Relaxed structures: R3m MoS2(0001) on Fd-3m C(111)

4 cells of MoS2(0001) on 7 of C(111), with [11-20] along [2-31]; the film is strained by +4.8% and +4.8% in the plane and −2.1% along its normal. The learned potential PET-MAD placed the film on the substrate, for up to three pairs of terminations. DFT then relaxed up to 6 Å on each side of the interface, with the rest of the substrate held and the rest of the film rigid, and the same atoms of each slab alone.

The strained slab of R3m MoS2(0001) alone (16 Mo and 32 S atoms), relaxed in r2SCAN+rVV10:
48
Lattice="-1.2582 6.5379 0 -5.0329 -4.3586 0 0 0 34.56" pbc="T T F"
S -3.737 -0.738 6.692
S -1.22 1.442 6.692
S -4.366 2.531 6.692
S -1.849 4.711 6.692
Mo -5.624 -1.101 8.201
Mo -3.108 1.078 8.201
Mo -6.253 2.168 8.201
Mo -3.737 4.347 8.201
S -3.737 -0.738 9.71
S -1.22 1.442 9.71
S -4.365 2.531 9.71
S -1.849 4.711 9.71
S -4.363 -2.555 12.733
S -1.846 -0.376 12.733
S -4.992 0.714 12.733
S -2.475 2.894 12.733
Mo -3.735 -0.738 14.247
Mo -1.219 1.441 14.247
Mo -4.364 2.531 14.247
Mo -1.848 4.71 14.247
S -4.364 -2.555 15.76
S -1.848 -0.376 15.76
S -4.994 0.714 15.76
S -2.477 2.893 15.76
S -5.621 -1.102 18.805
S -3.105 1.077 18.805
S -6.25 2.167 18.805
S -3.734 4.346 18.805
Mo -4.364 -2.554 20.319
Mo -1.848 -0.375 20.319
Mo -4.994 0.715 20.319
Mo -2.477 2.894 20.319
S -5.623 -1.103 21.831
S -3.106 1.077 21.831
S -6.252 2.167 21.831
S -3.735 4.346 21.831
S -3.73 -0.732 24.851
S -1.214 1.447 24.851
S -4.359 2.537 24.851
S -1.843 4.716 24.851
Mo -5.62 -1.097 26.364
Mo -3.103 1.082 26.364
Mo -6.249 2.172 26.364
Mo -3.732 4.351 26.364
S -3.732 -0.734 27.876
S -1.216 1.445 27.876
S -4.361 2.535 27.876
S -1.845 4.714 27.876
